Relaxed surfaces of ZrMoMn (Cmcm)

Miller indices refer to the conventional cell with roughly a = 5.3 Å, b = 9.1 Å, c = 8.4 Å. A slab's termination, or an adsorbate's site, needn't be the most stable one. Unless it was free, the lattice is the bulk crystal's, which may come from another functional.

A (110) slab with N added as an adsorbate (16 Mn, 16 Mo, 1 N and 16 Zr atoms, net moment 0.7 μB), relaxed in RPBE with the first 24 atoms held:
49
Lattice="8.4722 0 0 0 10.4801 0 0 0 22.6945" pbc="T T F"
Mn 6.354 5.158 6.186
Mn 6.354 10.398 6.186
Zr 4.749 2.635 6.366
Zr 7.96 2.635 6.366
Zr 4.749 7.875 6.366
Zr 7.96 7.875 6.366
Mo 2.118 3.934 7.029
Mo 2.118 9.174 7.029
Mn 2.118 1.437 7.155
Mn 2.118 6.677 7.155
Mo 0.023 5.225 7.779
Mo 4.213 5.225 7.779
Mo 0.023 10.465 7.779
Mo 4.213 10.465 7.779
Mn 6.354 3.857 8.543
Mn 6.354 9.098 8.543
Mo 6.354 1.309 8.553
Mo 6.354 6.549 8.553
Zr 0.525 2.609 9.342
Zr 3.711 2.609 9.342
Zr 0.525 7.849 9.342
Zr 3.711 7.849 9.342
Mn 2.118 5.195 9.402
Mn 2.118 10.435 9.402
Mn 6.354 2.578 10.781
Mn 6.354 7.83 10.797
Zr 4.761 10.41 10.842
Zr 7.947 10.41 10.842
Zr 4.755 5.174 10.877
Zr 7.953 5.174 10.877
Mo 2.118 1.215 11.612
Mn 2.118 3.9 11.611
Mo 2.118 6.457 11.688
Mn 2.118 9.168 11.65
Mo 4.249 2.564 12.408
Mo 8.459 2.564 12.408
Mo 4.25 7.805 12.415
Mo 8.458 7.805 12.415
Mn 6.354 1.111 13.032
Mo 6.354 3.844 13.145
Mn 6.354 6.367 13.051
Mo 6.354 9.111 13.149
Zr 0.514 10.435 13.82
Zr 3.722 10.435 13.82
Mn 2.118 2.586 13.948
Zr 0.507 5.1 13.963
Zr 3.728 5.099 13.963
Mn 2.118 7.899 13.995
N 2.118 4.181 14.867

A (110) slab with N added as an adsorbate (16 Mn, 16 Mo, 1 N and 16 Zr atoms, net moment 1.3 μB), relaxed in RPBE with the first 24 atoms held:
49
Lattice="8.4722 0 0 0 10.4801 0 0 0 22.6945" pbc="T T F"
Mn 6.354 5.158 6.186
Mn 6.354 10.398 6.186
Zr 4.749 2.635 6.366
Zr 7.96 2.635 6.366
Zr 4.749 7.875 6.366
Zr 7.96 7.875 6.366
Mo 2.118 3.934 7.029
Mo 2.118 9.174 7.029
Mn 2.118 1.437 7.155
Mn 2.118 6.677 7.155
Mo 0.023 5.225 7.779
Mo 4.213 5.225 7.779
Mo 0.023 10.465 7.779
Mo 4.213 10.465 7.779
Mn 6.354 3.857 8.543
Mn 6.354 9.098 8.543
Mo 6.354 1.309 8.553
Mo 6.354 6.549 8.553
Zr 0.525 2.609 9.342
Zr 3.711 2.609 9.342
Zr 0.525 7.849 9.342
Zr 3.711 7.849 9.342
Mn 2.118 5.195 9.402
Mn 2.118 10.435 9.402
Mn 6.354 2.58 10.788
Zr 4.761 5.165 10.847
Zr 7.947 5.165 10.847
Mn 6.354 7.811 10.788
Zr 4.766 10.401 10.87
Zr 7.943 10.401 10.87
Mo 2.118 1.216 11.576
Mo 2.118 6.436 11.639
Mn 2.118 3.897 11.652
Mn 2.118 9.174 11.704
Mo 4.254 2.537 12.393
Mo 8.454 2.537 12.393
Mo 4.256 7.786 12.416
Mo 8.452 7.786 12.416
Mn 6.354 1.093 13.048
Mn 6.354 6.324 13.04
Mo 6.354 3.85 13.143
Mo 6.354 9.05 13.158
Zr 0.517 5.104 13.821
Zr 3.719 5.104 13.82
Zr 0.522 10.456 13.947
Zr 3.715 10.456 13.947
Mn 2.118 2.548 13.976
Mn 2.118 7.783 13.971
N 2.118 0.916 14.867

A (110) slab (16 Mn, 16 Mo and 16 Zr atoms), relaxed in RPBE with the first 24 atoms held:
48
Lattice="8.4722 0 0 0 10.4801 0 0 0 22.6945" pbc="T T F"
Mn 6.354 5.158 6.186
Mn 6.354 10.398 6.186
Zr 4.749 2.635 6.366
Zr 7.96 2.635 6.366
Zr 4.749 7.875 6.366
Zr 7.96 7.875 6.366
Mo 2.118 3.934 7.029
Mo 2.118 9.174 7.029
Mn 2.118 1.437 7.155
Mn 2.118 6.677 7.155
Mo 0.023 5.225 7.779
Mo 4.213 5.225 7.779
Mo 0.023 10.465 7.779
Mo 4.213 10.465 7.779
Mn 6.354 3.857 8.543
Mn 6.354 9.098 8.543
Mo 6.354 1.309 8.553
Mo 6.354 6.549 8.553
Zr 0.525 2.609 9.342
Zr 3.711 2.609 9.342
Zr 0.525 7.849 9.342
Zr 3.711 7.849 9.342
Mn 2.118 5.195 9.402
Mn 2.118 10.435 9.402
Mn 6.354 2.58 10.792
Mn 6.354 7.821 10.792
Zr 4.761 5.164 10.852
Zr 7.948 5.164 10.852
Zr 4.76 10.404 10.851
Zr 7.948 10.404 10.851
Mo 2.118 1.227 11.64
Mo 2.118 6.467 11.64
Mn 2.118 3.918 11.651
Mn 2.118 9.158 11.651
Mo 4.26 2.551 12.414
Mo 8.448 2.551 12.415
Mo 4.26 7.791 12.414
Mo 8.448 7.791 12.414
Mn 6.354 1.101 13.041
Mn 6.354 6.341 13.043
Mo 6.354 3.849 13.163
Mo 6.354 9.086 13.162
Zr 0.513 5.146 13.827
Zr 3.723 5.146 13.827
Zr 0.513 10.386 13.826
Zr 3.723 10.386 13.826
Mn 2.118 2.623 14.007
Mn 2.118 7.863 14.006
